Relaxed surfaces of PNb9O25 (I-4)

Miller indices refer to the conventional cell with roughly a = 15.6 Å, c = 3.8 Å. A slab's termination, or an adsorbate's site, needn't be the most stable one. Unless it was free, the lattice is the bulk crystal's, which may come from another functional.

A (101) slab (27 Nb, 75 O and 3 P atoms), relaxed in r2SCAN with the first 37 atoms held:
105
Lattice="11.2447 0 0 0.325 11.24 0 0 0 25.8496" pbc="T T F"
O 4.177 5.473 11.031
O 11.245 10.924 11.104
O 6.702 5.096 11.408
O 9.394 3.708 11.556
O 5.349 8.592 11.607
Nb 8.563 5.849 11.726
O 7.983 7.524 11.885
O 3.665 1.095 12.008
P 5.297 5.146 12.033
Nb 7.35 9.528 12.127
O 10.419 6.292 12.209
O 6.613 11.234 12.246
O 1.852 4.96 12.419
O 9.075 9.976 12.522
Nb 5.764 1.866 12.555
O 5.003 3.75 12.606
Nb 0.858 6.994 12.581
O 0.361 8.74 12.773
O 7.414 2.398 12.958
O 2.844 7.567 13.037
Nb 10.92 10.609 12.962
O 5.307 6.267 13.087
O 9.906 1.234 13.167
O 1.198 0.004 13.384
Nb 9.403 2.975 13.393
Nb 4.501 8.107 13.395
O 4.004 10.006 13.548
O 8.406 5.005 13.574
Nb 2.929 0.458 13.747
O 11.072 3.663 13.844
O 6.616 8.893 13.85
O 2.299 2.466 13.966
O 4.933 1.397 14.246
Nb 1.711 4.133 14.17
O 0.864 6.258 14.432
O 3.527 4.842 14.745
O 10.595 10.293 14.819
O 8.122 5.263 7.165
O 6.364 3.342 7.327
O 0.32 0.205 7.38
O 8.694 7.982 7.77
O 11.375 6.997 7.867
Nb 9.636 6.227 8.048
O 6.075 9.043 8.042
O 7.054 0.3 8.063
P 7.121 4.504 8.105
O 10.383 4.452 8.05
O 4.424 1.48 8.307
Nb 8.004 9.621 8.413
Nb 6.192 1.85 8.601
O 6.209 5.442 8.771
O 2.379 5.582 8.787
O 9.67 10.329 8.773
Nb 1.676 7.526 8.944
O 7.968 3.518 9.05
O 3.559 8.029 8.995
Nb 11.49 11.108 9.016
O 1.102 9.256 9.086
O 10.3 1.74 9.361
Nb 5.1 8.893 9.616
O 1.778 0.695 9.681
Nb 10.089 3.481 9.678
O 9.221 5.953 9.82
O 4.541 10.582 9.851
Nb 3.428 1.197 10.051
O 3.158 3.093 10.131
O 7.33 9.374 10.137
O 0.564 4.002 10.265
O 5.83 1.919 10.448
Nb 2.359 4.739 10.414
O 1.425 6.901 10.679
O 6.016 4.6 15.235
O 8.822 2.895 15.283
O 4.523 8.091 15.328
Nb 7.959 5.295 15.508
O 7.349 6.985 15.617
O 2.874 0.338 15.697
P 4.601 4.576 15.837
O 9.765 5.702 15.778
Nb 6.739 8.893 16.01
O 5.997 10.695 15.979
O 1.246 4.215 16.11
O 4.388 3.147 16.412
Nb 0.224 6.45 16.388
Nb 5.107 1.216 16.457
O 8.418 9.387 16.585
Nb 10.291 10.116 16.594
O 2.164 7.08 16.721
O 10.791 8.134 16.706
O 4.487 5.68 16.919
O 9.262 0.562 17.019
Nb 3.854 7.696 17.037
Nb 8.574 2.509 17.081
O 6.74 1.74 17.167
O 7.882 4.278 17.196
O 0.815 10.432 17.316
Nb 2.224 0.031 17.401
O 5.839 8.259 17.474
O 1.448 1.652 17.709
O 3.31 9.345 17.729
O 4.08 0.724 17.907
Nb 0.705 3.596 17.925
O 11.315 5.525 17.964
O 10.094 2.901 18.114
O 1.671 3.829 19.306

A (100) slab (18 Nb, 50 O and 2 P atoms), relaxed in r2SCAN:
70
Lattice="3.8234 0 0 0 15.671 0 0 0 30.5141" pbc="T T F"
O 3.767 6.33 7.404
O 0.047 14.641 7.492
O 1.935 10.004 7.777
Nb 1.854 6.101 7.983
O 1.846 4.329 8.374
O 1.938 13.081 8.795
Nb 0.019 13.661 8.876
O 3.802 2.477 9.129
Nb 1.936 10.927 9.213
O 0.024 11.553 9.17
O 1.862 6.9 9.544
Nb 2.001 2.691 9.58
O 1.83 0.805 10.265
O 1.912 9.545 10.518
O 0.112 14.737 10.493
O 2.005 3.513 11.127
P 0.987 0.056 11.314
O 3.78 7.727 11.348
O 1.912 12.192 11.428
Nb 1.765 7.906 11.457
O 0.152 1.072 12.084
O 1.929 5.999 12.198
O 1.802 14.881 12.287
Nb 1.899 12.938 13.001
O 0.07 3.889 13.103
Nb 1.973 4.431 13.064
O 1.86 8.64 13.242
O 3.778 13.209 13.538
O 1.983 2.259 13.742
Nb 0.021 1.784 14.013
O 1.852 11.263 14.068
O 3.807 0.155 14.722
O 2.019 5.092 14.812
Nb 1.869 9.586 14.846
O 1.871 13.885 15.183
O 3.783 9.622 15.331
O 0.107 2.743 15.702
Nb 3.781 13.921 15.668
O 1.895 7.681 15.792
O 3.764 12.243 16.446
Nb 1.933 6.051 16.501
O 0.071 5.576 16.772
O 1.866 10.298 16.976
O 3.771 14.866 17.272
O 1.982 3.947 17.411
Nb 0.061 3.404 17.45
Nb 3.81 10.568 17.514
O 3.713 8.626 18.227
O 0.017 1.837 18.316
O 2.064 6.763 18.43
O 0.001 11.314 19.086
Nb 3.676 15.6 19.057
O 1.868 0.108 19.166
P 2.898 7.779 19.2
O 0.093 4.322 19.387
O 2.024 8.769 20.021
O 0.001 13.962 19.996
O 3.741 7.03 20.249
Nb 0.09 5.145 20.934
O 3.774 0.935 20.97
O 1.936 11.953 21.345
Nb 0.024 12.579 21.301
O 1.89 5.359 21.386
Nb 1.93 9.845 21.638
O 0.026 10.425 21.719
O 3.758 3.506 22.14
Nb 3.766 1.734 22.531
O 0.024 13.503 22.737
O 1.959 8.866 23.022
O 1.855 1.506 23.11

A (101) slab (27 Nb, 75 O and 3 P atoms), relaxed in r2SCAN with the first 37 atoms held:
105
Lattice="11.2447 0 0 0.325 11.24 0 0 0 25.6105" pbc="T T F"
O 2.164 7.521 10.792
O 4.827 6.105 11.104
O 0.325 0.316 11.178
O 7.352 5.727 11.482
O 10.044 4.34 11.63
O 5.999 9.224 11.681
Nb 9.213 6.48 11.799
O 8.633 8.155 11.959
O 4.315 1.727 12.082
P 5.947 5.778 12.107
Nb 8 10.159 12.2
O 6.938 0.625 12.319
O 11.069 6.924 12.283
O 2.502 5.592 12.493
Nb 6.414 2.497 12.629
O 9.725 10.607 12.596
O 5.653 4.381 12.68
Nb 1.508 7.625 12.654
O 1.011 9.372 12.847
Nb 0 0 13.035
O 8.064 3.03 13.032
O 3.494 8.198 13.111
O 10.556 1.865 13.241
O 5.957 6.898 13.161
O 1.848 0.636 13.458
Nb 10.053 3.606 13.466
Nb 5.151 8.738 13.469
O 9.056 5.636 13.648
O 4.654 10.637 13.622
Nb 3.579 1.089 13.82
O 0.478 4.294 13.918
O 7.266 9.525 13.924
O 2.949 3.097 14.04
Nb 2.361 4.764 14.244
O 5.583 2.028 14.32
O 1.514 6.889 14.506
O 4.177 5.473 14.819
O 5.893 6.613 6.828
O 0.911 0.511 7.251
O 8.331 6.399 7.581
P 6.775 6.361 7.96
O 9.431 8.863 7.995
O 6.794 9.865 8.043
O 10.674 5.13 8.054
O 0.696 7.558 8.074
O 7.717 1.22 8.248
Nb 10.034 7.087 8.185
O 5.228 2.275 8.463
O 6.638 4.845 8.508
Nb 8.67 10.68 8.564
O 3.098 6.215 8.83
Nb 0.77 0.523 8.947
Nb 7.081 2.994 8.929
O 4.163 8.753 8.882
O 10.364 11.192 8.944
Nb 2.293 8.112 8.994
O 0.125 2.458 9.193
O 6.623 7.361 9.166
O 1.703 9.835 9.213
O 8.797 3.483 9.414
O 2.593 1.196 9.465
Nb 5.849 9.279 9.475
Nb 10.741 4.094 9.587
Nb 4.287 1.652 9.938
O 5.303 11.12 9.943
O 9.764 6.628 9.97
O 8.023 10.15 10.246
O 3.683 3.64 10.256
O 1.129 4.84 10.294
Nb 2.996 5.292 10.414
O 6.411 2.647 10.659
O 11.3 11.055 15.095
O 9.412 3.54 15.38
O 6.694 5.284 15.359
O 5.185 8.784 15.445
Nb 8.637 5.928 15.536
O 8.109 7.62 15.666
O 3.46 1.078 15.877
P 5.257 5.245 15.913
Nb 7.421 9.563 15.99
O 6.321 0.091 16.07
O 1.716 4.348 16.149
O 10.511 6.296 16.06
Nb 5.711 1.868 16.419
Nb 0.937 7.132 16.442
O 5.036 3.838 16.518
O 9.1 10.038 16.588
O 2.876 7.797 16.783
Nb 10.944 10.84 16.79
O 0.303 8.771 16.874
O 5.13 6.366 16.991
O 7.361 2.41 17.12
Nb 9.125 3.165 17.117
Nb 4.591 8.375 17.109
O 9.858 1.233 17.28
O 8.543 4.93 17.321
O 1.163 0.068 17.545
O 6.532 8.892 17.515
Nb 2.969 0.684 17.593
O 3.98 10.124 17.835
Nb 1.327 4.086 17.863
O 4.802 1.435 17.985
O 10.817 3.579 18.096
O 1.291 5.999 18.089
O 2.323 2.516 18.318

A (211) slab (36 Nb, 100 O and 4 P atoms), relaxed in r2SCAN with the first 67 atoms held:
140
Lattice="11.2447 0 0 -0.975 12.4391 0 0 0 29.4622" pbc="T T F"
O 1.214 7.552 11.943
O 8.756 6.035 12.003
O 4.617 9.138 11.97
O 4.921 4.138 12.307
Nb 7.016 0.37 12.445
Nb 10.595 1.712 12.425
O 1.195 2.482 12.399
Nb 2.92 3.077 12.449
O 8.747 0.95 12.465
O 4.037 11.757 12.606
O 7.768 8.278 12.843
O 0.226 9.798 12.787
O 4.313 6.831 13.087
P 4.322 8.359 13.264
O 0.039 0.093 13.374
O 3.656 1.638 13.372
O 6.671 11.067 13.469
O 2.918 8.773 13.735
O 10.445 7.335 13.807
Nb 5.119 5.171 13.939
O 6.776 5.819 13.904
Nb 8.761 6.55 13.928
Nb 1.056 7.98 13.93
O 3.003 4.269 14.044
O 10.27 2.568 14.103
O 6.28 0.897 14.221
Nb -0.433 11.001 14.233
O 1.556 11.723 14.237
Nb 3.206 12.391 14.242
O 5.442 8.696 14.263
Nb 7.259 9.607 14.3
O 9.142 10.179 14.282
O 9.259 5.035 14.817
O 1.637 6.541 14.802
O 5.616 3.557 14.951
O 0.564 9.264 15.3
O 3.967 10.849 15.326
O 8.106 7.747 15.359
O 4.271 5.85 15.663
Nb 6.366 2.081 15.802
O 8.097 2.661 15.822
Nb 9.945 3.424 15.781
O 0.545 4.194 15.755
Nb 2.27 4.789 15.805
O 4.362 1.03 15.962
O -0.424 11.51 16.144
O 7.118 9.99 16.199
O 3.663 8.543 16.444
P 3.672 10.071 16.62
O 10.634 1.805 16.73
O 3.006 3.35 16.729
O 6.996 0.339 16.825
O 2.268 10.485 17.091
O 9.795 9.047 17.163
Nb 4.469 6.883 17.296
O 6.126 7.53 17.26
Nb 8.111 8.262 17.284
Nb 0.406 9.691 17.286
O 2.353 5.981 17.4
O 9.62 4.28 17.459
Nb 11.137 0.274 17.589
O 1.881 0.996 17.593
Nb 3.531 1.664 17.598
O 5.63 2.608 17.577
O 4.792 10.407 17.619
O 8.492 11.891 17.638
Nb 6.609 11.319 17.657
O 6.292 11.256 7.553
O 11.088 0.45 7.77
O 2.845 1.618 7.895
O 5.27 7.094 8.303
O 5.672 2.336 9.025
Nb 3.939 1.455 9.189
Nb 6.5 10.737 9.153
Nb 9.912 12.193 9.31
O 4.673 9.951 9.42
O 0.842 7.885 9.521
O 7.43 9.047 9.539
O 8.575 6.419 9.586
P 5.028 6.558 9.636
O 8.151 11.695 9.576
O 5.086 4.979 9.727
O -0.157 10.685 9.664
O 3.044 12.165 9.868
O -0.063 5.406 10.15
O 3.507 6.818 10.116
O 7.699 3.956 10.238
Nb 5.965 3.454 10.497
Nb 9.442 4.935 10.621
Nb 1.706 6.333 10.59
O 11.077 1.042 10.717
O 3.543 2.605 10.677
O 6.039 7.006 10.749
Nb 7.958 7.76 10.723
Nb 0.266 9.182 10.69
Nb 3.78 10.645 10.85
O 5.792 11.78 10.832
O 9.736 8.538 10.966
O 2.139 9.892 10.97
O 2.2 4.876 11.55
O 9.908 3.396 11.608
O 6.298 1.94 11.711
O 0.978 8.262 18.186
O 8.646 6.805 18.284
O 5 5.239 18.409
O 0.043 11.079 18.697
O 7.452 9.537 18.765
O 4.512 0.547 18.949
Nb 9.385 4.986 19.083
Nb 1.575 6.589 19.14
O 3.509 7.702 19.065
O 2.845 2.716 19.212
Nb 5.87 3.767 19.191
O -0.159 5.932 19.2
O 11.114 0.953 19.483
O 7.486 4.64 19.457
O 6.608 11.953 19.501
O 6.882 2.107 19.996
O 3.5 10.777 20.084
O 10.056 3.601 20.181
O 2.4 5.188 20.27
P 3.294 12.282 20.301
Nb 2.928 8.916 20.567
O 2.847 0.176 20.748
O 1.502 7.604 20.704
Nb 7.758 10.058 20.7
Nb 0.063 11.385 20.677
Nb 2.823 3.515 20.769
O 4.772 3.64 20.796
O 9.625 10.502 20.777
Nb 7.339 0.619 20.979
Nb 10.817 1.865 21.058
O 1.191 10.096 21.192
O 5.347 0.318 21.316
O 7.593 8.563 21.491
O 9.038 1.443 21.599
O 1.192 2.884 21.589
O 0.389 0.326 21.892
O 3.906 8.58 21.904
O 6.921 11.351 21.856

A (110) slab (9 Nb, 25 O and 1 P atoms), relaxed in r2SCAN with the first 13 atoms held:
35
Lattice="3.8234 0 0 1.9117 11.0811 0 0 0 25.8966" pbc="T T F"
O 1.948 5.422 10.87
O 3.815 0.698 11.212
O 3.857 7.038 11.543
Nb 1.937 7.454 11.88
O 1.92 9.208 12.387
O 3.89 4.382 12.589
Nb 0 0 13.085
O 1.912 0 13.085
O 1.978 6.699 13.581
O 3.832 1.873 13.782
Nb 3.849 3.627 14.29
O 1.945 4.043 14.627
O 1.903 10.384 14.958
O 1.297 4.451 6.995
O 1.722 6.988 7.181
P 1.062 5.73 7.644
O 3.715 8.914 7.678
Nb 1.886 8.928 8.196
O 5.63 10.814 8.477
O 3.973 5.876 8.828
O 1.855 1.593 9.172
Nb 3.843 1.326 9.525
O 1.911 8.237 9.812
O 3.768 3.346 9.964
Nb 3.826 4.946 10.796
O 3.864 5.542 15.286
Nb 1.953 5.982 15.753
O 3.882 2.837 16.27
O 1.969 7.838 16.297
Nb 1.88 9.691 16.625
O 3.864 9.646 17.091
O 1.952 5.233 17.301
O 0.068 0.398 17.702
Nb 3.89 2.183 17.917
O 1.98 2.417 18.497
